Relaxed surfaces of Ca3AlTi2Si3O14F (P-1)

Miller indices refer to the conventional cell with roughly a = 5.5 Å, b = 7.1 Å, c = 15.0 Å, alpha = 83.7°, beta = 87.2°, gamma = 75.6°. A slab's termination, or an adsorbate's site, needn't be the most stable one. Unless it was free, the lattice is the bulk crystal's, which may come from another functional.

A (10-4) slab (8 Al, 24 Ca, 8 F, 112 O, 24 Si and 16 Ti atoms), relaxed in r2SCAN:
192
Lattice="7.0075 0 0 -0.035 25.8981 0 0 0 26.3486" pbc="T T F"
O 5.622 0.597 7.619
O 2.069 25.265 7.643
O 2.146 8.088 7.768
O 5.611 9.406 7.76
O 2.073 16.57 7.802
O 5.603 17.835 7.842
O 3.485 2.416 8.116
O -0.001 6.267 8.146
O 6.938 23.445 8.137
O 1.194 3.794 8.243
O 4.687 4.918 8.245
O 3.506 11.299 8.22
O 3.449 19.605 8.224
O -0.015 14.706 8.261
O 1.124 20.955 8.293
O 4.65 22.074 8.293
Ca 1.023 1.345 8.352
Ca 4.497 24.518 8.357
Ca 4.544 7.409 8.468
Ca 0.995 9.973 8.524
Ca 0.982 18.499 8.528
Si 4.823 1.564 8.601
F 1.216 12.379 8.608
F 4.705 13.606 8.612
Ca 4.445 15.978 8.574
Si 1.27 24.293 8.62
Ti 3.014 4.139 8.743
Ti 6.504 4.539 8.737
Si 1.33 7.079 8.702
Si 4.808 10.418 8.706
Si 1.271 15.594 8.786
Si 4.774 18.797 8.813
Ti 2.947 21.321 8.782
Ti 6.466 21.735 8.794
Al 3.022 12.81 9.034
Al 6.526 13.188 9.044
O 5.915 2.66 9.196
O 2.363 23.208 9.224
O 2.415 5.994 9.3
O 5.959 11.48 9.285
O 2.435 14.507 9.323
O 5.857 19.905 9.389
O 4.212 0.556 9.76
O 0.631 25.293 9.774
O 0.67 8.062 9.86
O 4.208 9.408 9.888
O 0.732 16.583 9.991
O 4.154 17.827 9.977
O 3.234 3.736 10.537
O 6.668 4.91 10.536
O 3.092 20.941 10.584
O 6.71 22.143 10.596
O 3.244 12.418 10.732
O 6.733 13.601 10.739
O 1.363 1.849 10.912
O 4.898 6.87 10.959
O 1.404 10.483 11.025
O 4.83 23.987 10.971
O 4.828 15.528 11.122
O 1.306 18.998 11.093
Ti 0.813 0.04 11.544
Si 2.537 2.709 11.645
Ca 5.991 2.854 11.622
Ti 4.369 8.703 11.639
Ca 2.459 23.01 11.634
O 2.551 25.252 11.637
Ti 4.281 25.821 11.555
O 6.097 0.61 11.674
Ca 2.669 5.8 11.71
Si 6.043 5.95 11.673
O 2.626 8.045 11.738
Ti 0.863 8.656 11.662
Al 0.82 17.262 11.703
Al 4.322 17.254 11.704
F 6.074 17.853 11.722
Si 2.506 19.896 11.743
Ca 6.09 20.125 11.718
Si 6.016 23.16 11.718
O 6.127 9.305 11.769
Si 2.561 11.361 11.778
Ca 6.098 11.564 11.811
Ca 2.433 14.381 11.766
Si 6.037 14.656 11.793
F 2.573 16.673 11.793
O 3.758 1.802 12.221
O 0.279 6.807 12.28
O 3.771 19.018 12.297
O 0.232 24.067 12.285
O 3.773 10.467 12.402
O 0.25 15.579 12.386
O 1.898 3.739 12.723
O 5.348 4.939 12.735
O 1.934 20.954 12.842
O 5.438 22.113 12.818
O 1.836 12.333 12.863
O 5.406 13.629 12.89
O 1.142 0.627 13.486
O 4.513 16.745 13.53
O 1.01 17.904 13.506
O 4.545 25.228 13.458
O 4.638 8.02 13.614
O 1.081 9.221 13.626
O 6.213 2.492 13.946
O 2.694 23.279 13.963
O 2.7 6.153 14.068
O 6.228 11.157 14.127
O 2.711 14.791 14.063
O 6.18 19.84 14.051
Ca 3.889 1.395 14.538
Si 0.417 1.599 14.571
O 3.859 3.655 14.58
O 0.352 4.915 14.611
Ca 0.309 7.16 14.639
Si 3.935 15.697 14.631
Ca 3.861 18.733 14.63
Si 0.437 18.962 14.605
F 3.877 21.005 14.626
Al 2.124 21.595 14.645
Al 5.63 21.604 14.644
F 0.371 22.185 14.556
Si 3.914 24.201 14.556
Ca 0.511 24.477 14.582
Ti 2.115 4.304 14.686
Ti 5.617 4.257 14.71
Si 3.943 7.009 14.675
Ca 3.995 10.105 14.726
Si 0.441 10.25 14.704
O 3.889 12.35 14.674
O 0.392 13.606 14.711
Ca 0.484 15.848 14.714
Ti 2.165 12.919 14.804
Ti 5.67 13.037 14.793
O 5.123 23.33 15.227
O 1.575 2.477 15.323
O 1.638 19.86 15.255
O 5.088 6.089 15.39
O 1.616 11.111 15.437
O 5.121 14.871 15.378
O 6.742 0.541 15.617
O 3.218 25.257 15.61
O 3.318 8.05 15.812
O 6.752 9.224 15.812
O 3.241 16.715 15.753
O 6.859 17.917 15.764
O 5.797 21.031 16.372
O 2.212 22.274 16.358
O 5.778 3.552 16.46
O 2.308 4.897 16.488
O 5.774 12.404 16.588
O 2.312 13.565 16.575
O 0.564 6.966 17.049
O 4.094 18.953 16.96
O 0.509 24.351 17.026
O 4.027 1.48 17.063
O 0.58 15.65 17.124
O 4.071 10.299 17.152
Al 6.964 0.149 17.315
Al 3.425 25.67 17.305
Si 5.177 20.061 17.536
Si 5.178 2.542 17.643
Si 1.649 5.881 17.647
Ti 3.482 8.421 17.612
Ti 6.972 8.821 17.606
Ti 3.486 17.123 17.554
Ti -0.004 17.537 17.567
Si 1.672 23.263 17.562
F 1.763 0.581 17.741
Si 5.163 11.395 17.747
Si 1.673 14.564 17.728
F 5.246 25.252 17.737
Ca 1.984 2.987 17.825
Ca 1.961 20.359 17.821
Ca 5.506 22.88 17.775
Ca 5.442 5.551 17.881
Ca 1.955 11.615 17.996
Ca 5.454 14.34 17.992
O 6.48 1.661 18.128
O 5.299 8.042 18.104
O 1.784 9.165 18.106
O 5.301 16.783 18.056
O 1.82 17.902 18.055
O 6.502 19.253 18.125
O 2.959 24.151 18.087
O 2.979 6.692 18.202
O 6.501 10.543 18.233
O 3.013 15.413 18.212
O 4.348 21.023 18.507
O 0.87 22.287 18.547
O 4.375 3.553 18.588
O 0.833 4.872 18.581
O 4.364 12.362 18.73
O 0.874 13.593 18.706
